Relaxed structures from a DFT study of the reaction CH3* + H* → CH4(g) (recombinative desorption) at two bonded surface atoms (Ga-CH3 and N-H) on otherwise clean In0.25Ga0.75N(10-10)

They can include metastable forms and reference structures, such as a clean host or a free molecule. Learned potentials proposed many of the starting structures, and made any amorphous part.

A slab (CGa37H20In11N48), relaxed in r2SCAN+rVV10 with the first 48 atoms held:
117
Lattice="13.0684 0 0 0 10.614 0 0 0 25" pbc="T T F"
H 0 4.736 6
H 3.267 10.043 6
H 3.267 4.795 6.17
H 6.534 4.795 6.17
H 9.801 4.795 6.17
H 0 10.102 6.17
H 6.534 10.102 6.17
H 9.801 10.102 6.17
H 0 2.332 6.699
H 3.267 2.332 6.699
H 6.534 2.332 6.699
H 9.801 2.332 6.699
H 0 7.639 6.699
H 3.267 7.639 6.699
H 6.534 7.639 6.699
H 9.801 7.639 6.699
Ga 0 0 7.654
In 3.267 0 7.654
Ga 6.534 0 7.654
Ga 9.801 0 7.654
N 0 2.003 7.654
N 3.267 2.003 7.654
N 6.534 2.003 7.654
N 9.801 2.003 7.654
In 0 5.307 7.654
Ga 3.267 5.307 7.654
Ga 6.534 5.307 7.654
Ga 9.801 5.307 7.654
N 0 7.31 7.654
N 3.267 7.31 7.654
N 6.534 7.31 7.654
N 9.801 7.31 7.654
Ga 1.634 2.654 8.597
In 4.901 2.654 8.597
Ga 8.168 2.654 8.597
In 11.435 2.654 8.597
N 1.634 4.656 8.597
N 4.901 4.656 8.597
N 8.168 4.656 8.597
N 11.435 4.656 8.597
Ga 1.634 7.96 8.597
Ga 4.901 7.96 8.597
Ga 8.168 7.96 8.597
Ga 11.435 7.96 8.597
N 1.634 9.963 8.597
N 4.901 9.963 8.597
N 8.168 9.963 8.597
N 11.435 9.963 8.597
Ga 8.175 0.004 10.445
N 1.529 1.909 10.384
N 11.546 7.209 10.378
N 1.651 7.274 10.42
N 8.049 7.361 10.423
Ga 1.595 10.55 10.445
N 8.197 2.006 10.467
Ga 11.482 5.226 10.473
Ga 1.606 5.266 10.464
N 4.876 7.483 10.472
Ga 4.921 10.517 10.483
Ga 11.445 10.575 10.479
N 5.023 1.843 10.571
N 11.449 1.913 10.607
In 8.2 5.232 10.597
In 4.873 5.352 10.565
Ga 0.03 7.936 11.291
Ga 3.218 8.032 11.32
N 13.062 9.89 11.345
Ga 0.007 2.63 11.355
Ga 9.833 2.601 11.403
N 0.02 4.595 11.367
In 9.83 7.975 11.401
Ga 6.519 8.061 11.357
N 3.235 9.988 11.398
N 6.573 9.974 11.357
N 9.792 10.095 11.409
In 3.268 2.553 11.485
Ga 6.559 2.568 11.462
N 6.493 4.478 11.546
N 9.978 4.565 11.522
N 3.118 4.682 11.5
N 0.024 7.194 13.191
N 3.21 7.225 13.215
N 0.042 1.903 13.255
N 9.838 1.947 13.312
Ga 0.008 5.21 13.31
Ga 3.114 5.26 13.344
N 6.447 7.341 13.253
Ga 0.007 10.54 13.266
N 6.533 2.149 13.392
N 9.946 7.124 13.433
Ga 3.19 10.553 13.414
Ga 9.862 10.599 13.364
In 6.526 0.012 13.482
N 3.244 1.887 13.541
In 6.544 5.204 13.548
Ga 9.94 5.175 13.462
Ga 1.603 8.066 13.806
Ga 4.795 8.086 13.824
Ga 11.495 2.737 13.862
Ga 11.533 8.061 13.875
Ga 1.612 2.755 13.972
Ga 8.24 2.769 13.982
N 11.48 9.868 14.019
N 1.57 9.852 14.066
N 11.548 4.521 14.171
N 1.572 4.572 14.16
In 8.227 8.063 14.222
N 4.738 9.839 14.221
N 4.66 4.571 14.314
N 8.366 4.565 14.339
Ga 4.859 2.592 14.449
N 8.34 10.081 14.373
H 4.531 4.86 15.284
C 5.094 2.063 16.319
H 5.142 0.977 16.401
H 6.013 2.489 16.73
H 4.258 2.414 16.93

A slab (Ga37H16In11N48), relaxed in r2SCAN+rVV10 with the first 48 atoms held:
112
Lattice="13.0684 0 0 0 10.614 0 0 0 25" pbc="T T F"
H 0 4.736 6
H 3.267 10.043 6
H 3.267 4.795 6.17
H 6.534 4.795 6.17
H 9.801 4.795 6.17
H 0 10.102 6.17
H 6.534 10.102 6.17
H 9.801 10.102 6.17
H 0 2.332 6.699
H 3.267 2.332 6.699
H 6.534 2.332 6.699
H 9.801 2.332 6.699
H 0 7.639 6.699
H 3.267 7.639 6.699
H 6.534 7.639 6.699
H 9.801 7.639 6.699
Ga 0 0 7.654
In 3.267 0 7.654
Ga 6.534 0 7.654
Ga 9.801 0 7.654
N 0 2.003 7.654
N 3.267 2.003 7.654
N 6.534 2.003 7.654
N 9.801 2.003 7.654
In 0 5.307 7.654
Ga 3.267 5.307 7.654
Ga 6.534 5.307 7.654
Ga 9.801 5.307 7.654
N 0 7.31 7.654
N 3.267 7.31 7.654
N 6.534 7.31 7.654
N 9.801 7.31 7.654
Ga 1.634 2.654 8.597
In 4.901 2.654 8.597
Ga 8.168 2.654 8.597
In 11.435 2.654 8.597
N 1.634 4.656 8.597
N 4.901 4.656 8.597
N 8.168 4.656 8.597
N 11.435 4.656 8.597
Ga 1.634 7.96 8.597
Ga 4.901 7.96 8.597
Ga 8.168 7.96 8.597
Ga 11.435 7.96 8.597
N 1.634 9.963 8.597
N 4.901 9.963 8.597
N 8.168 9.963 8.597
N 11.435 9.963 8.597
N 1.51 1.897 10.377
N 11.547 7.21 10.378
N 1.652 7.279 10.42
N 8.051 7.367 10.424
Ga 1.594 10.537 10.446
Ga 8.177 10.611 10.445
N 8.201 1.999 10.466
Ga 11.482 5.228 10.469
Ga 1.607 5.273 10.466
N 4.881 7.475 10.471
Ga 4.92 10.516 10.484
Ga 11.444 10.573 10.478
N 5.016 1.847 10.583
N 11.444 1.911 10.607
In 8.205 5.24 10.596
In 4.876 5.338 10.582
Ga 0.032 7.934 11.293
Ga 3.226 8.015 11.33
N 13.06 9.887 11.344
In 3.23 2.575 11.439
Ga 6.575 2.577 11.435
Ga 9.834 2.605 11.404
Ga 13.065 2.632 11.357
N 0.018 4.594 11.36
In 9.833 7.976 11.403
Ga 6.518 8.06 11.36
N 3.238 9.981 11.398
N 6.571 9.976 11.356
N 9.792 10.095 11.41
N 9.982 4.566 11.517
N 3.105 4.695 11.509
N 6.517 4.476 11.551
N 0.028 7.192 13.19
N 3.221 7.225 13.222
N 0.041 1.898 13.253
N 9.831 1.949 13.313
Ga 0.014 5.208 13.301
N 6.455 7.371 13.257
Ga 0.009 10.534 13.264
N 6.543 2.112 13.407
Ga 3.163 5.252 13.414
N 9.955 7.124 13.431
Ga 3.197 10.527 13.401
Ga 9.863 10.598 13.366
N 3.233 1.867 13.529
Ga 9.947 5.177 13.453
In 6.529 10.589 13.485
In 6.523 5.24 13.585
Ga 1.61 8.056 13.811
Ga 11.494 2.735 13.865
Ga 4.796 8.079 13.862
Ga 11.541 8.06 13.878
Ga 1.601 2.761 13.978
Ga 4.836 2.792 14.016
Ga 8.247 2.793 13.989
N 11.482 9.868 14.019
N 1.57 4.569 14.147
N 1.572 9.846 14.058
N 11.552 4.519 14.162
In 8.242 8.056 14.235
N 4.737 9.844 14.244
N 4.69 4.578 14.314
N 8.369 4.583 14.322
N 8.348 10.077 14.377
